Relaxed structures from a DFT study of a free-standing (112) film of 8 cation layers cut from tetragonal (P42/nmc) Hf0.5Zr0.5O2; indexed on a 3.6 × 3.6 × 5.2 Å cell, Hf and Zr in alternate planes, at +1.5% biaxial strain, bare

They can include metastable forms, forms that only their symmetry keeps from distorting, and reference structures, such as a clean host or a free molecule. Many lattices were held, and may come from another functional. Learned potentials proposed many of the starting structures, and made any amorphous part.

A bulk crystal (Hf0.5Zr0.5O2), relaxed in r2SCAN+rVV10 with the lattice of the film's plane held:
{"group": "C2", "cell": {"a": 5.053, "b": 5.138, "c": 5.188, "beta": 91.76}, "sites": [["Hf", "2b", 0, 0.0119, 0.5], ["O", "4c", 0.2452, 0.2472, 0.801], ["O", "4c", 0.2457, 0.7493, 0.6957], ["Zr", "2a", 0, 0.4952, 0]]}

A film (8 Hf, 32 O and 8 Zr atoms), relaxed in r2SCAN+rVV10:
48
Lattice="5.1384 0 0 0 7.3521 0 0 0 27.8" pbc="T T F"
O 2.118 2.023 7.011
O 3.479 5.713 7.579
O 0.932 6.273 7.644
Zr 2.404 0.233 7.765
O 4.533 2.643 7.765
Hf 2.933 3.756 7.81
Zr 4.97 6.05 9.243
O 3.827 0.409 9.28
O 1.569 3.679 9.279
O 1.289 0.651 9.555
Hf 0.012 2.31 9.587
O 4.014 4.22 9.682
O 1.075 5.74 10.938
O 3.759 2.13 11.119
Zr 2.461 4.205 11.223
Hf 2.513 0.519 11.265
O 3.639 6.183 11.397
O 1.211 2.48 11.479
O 1.202 0.258 12.827
O 3.894 4.066 12.776
Hf 5.057 5.966 12.921
Zr 4.981 2.364 13.035
O 3.771 0.682 13.193
O 1.331 4.463 13.163
O 1.2 2.242 14.608
O 3.901 5.813 14.638
Zr 2.413 0.561 14.767
Hf 2.488 4.311 14.881
O 3.77 2.666 14.975
O 1.326 6.211 15.025
O 3.782 0.445 16.322
O 1.069 4.093 16.405
Hf 5.083 2.404 16.536
Zr 5.03 6.069 16.579
O 1.194 0.795 16.683
O 3.643 4.537 16.863
O 1.446 6.058 18.119
Hf 2.584 0.616 18.215
O 3.86 2.276 18.247
O 1.26 2.516 18.522
O 4.139 6.596 18.522
Zr 2.402 4.229 18.559
O 1.966 0.28 20.037
Zr 4.975 2.694 20.036
Hf 0.366 6.522 19.992
O 3.504 4.006 20.157
O 0.912 4.564 20.222
O 4.69 0.904 20.789

A film (8 Hf, 32 O and 8 Zr atoms), relaxed in r2SCAN+rVV10:
48
Lattice="5.1384 0 0 0 7.3521 0 0 0 27.8" pbc="T T F"
O 2.871 5.623 7.009
O 1.517 2.063 7.593
O 4.054 2.45 7.695
O 0.476 6.408 7.744
Zr 2.139 0.08 7.763
Hf 2.65 3.839 7.804
O 1.21 4.086 9.237
Hf 0.091 2.369 9.251
O 3.406 7.284 9.314
O 3.771 4.301 9.524
Zr 5.047 5.992 9.573
O 1.007 0.554 9.708
O 3.9 2.082 10.88
O 1.312 5.749 11.134
Hf 2.559 0.498 11.216
Zr 2.582 4.124 11.27
O 1.363 2.492 11.354
O 3.866 6.186 11.516
O 1.05 0.344 12.713
Zr 5.118 2.248 12.916
O 3.916 3.986 12.854
Hf 0.128 5.918 13.005
O 3.546 0.915 13.109
O 1.346 4.272 13.23
O 3.915 5.993 14.568
O 0.974 1.997 14.691
Hf 2.697 4.348 14.794
Zr 2.548 0.665 14.883
O 1.346 6.279 14.945
O 3.617 2.57 15.087
O 1.296 4.079 16.283
O 3.931 0.421 16.445
Zr 0.012 6.14 16.53
Hf 5.127 2.416 16.582
O 3.882 4.517 16.665
O 1.33 0.831 16.92
O 3.575 2.36 18.092
Zr 2.477 4.272 18.227
O 1.202 5.963 18.275
Hf 2.66 0.545 18.547
O 0.837 2.981 18.486
O 3.78 6.182 18.562
Zr 4.707 2.837 20.037
Hf 0.082 6.429 19.995
O 1.488 0.462 20.105
O 3.044 3.859 20.055
O 4.089 0.852 20.206
O 0.301 4.644 20.791

A film (8 Hf, 32 O and 8 Zr atoms), relaxed in r2SCAN+rVV10:
48
Lattice="5.1384 0 0 0 7.3521 0 0 0 26.9" pbc="T T F"
O 1.339 2.19 6.987
O 4.186 5.1 6.998
O 3.788 2.293 7.17
Zr 2.532 0.575 7.412
Hf 2.624 3.952 7.477
O 1.697 5.977 7.508
O 4.37 0.182 8.264
Hf 5.126 2.155 8.696
Zr 5.089 5.659 8.703
O 1.24 3.852 9.055
O 1.767 0.959 9.173
O 3.801 3.913 9.174
O 4.382 1.573 10.545
O 1.273 6.027 10.54
O 3.822 6.141 10.661
Zr 2.517 4.303 10.862
Hf 2.574 0.447 11.005
O 1.845 2.436 11.415
O 4.414 3.995 11.866
Hf 5.127 5.963 12.318
Zr 5.114 2.165 12.445
O 1.264 0.282 12.647
O 3.843 0.422 12.746
O 1.794 4.853 12.752
O 4.363 5.421 14.147
O 1.274 2.499 14.153
O 3.833 2.639 14.251
Zr 2.544 0.755 14.454
Hf 2.558 4.311 14.58
O 1.843 6.279 15.031
O 4.415 0.485 15.481
Hf 0.004 2.475 15.893
Zr 5.086 5.971 16.037
O 1.254 4.132 16.238
O 1.812 1.347 16.354
O 3.842 4.247 16.359
O 4.335 1.962 17.725
O 1.231 6.361 17.724
O 3.809 6.421 17.844
Hf 2.557 0.766 18.202
Zr 2.519 4.613 18.195
O 1.8 2.739 18.633
O 4.268 4.296 19.387
Hf 0.055 6.322 19.422
Zr 5.101 2.347 19.486
O 1.218 0.628 19.728
O 3.909 0.732 19.913
O 1.617 5.174 19.9
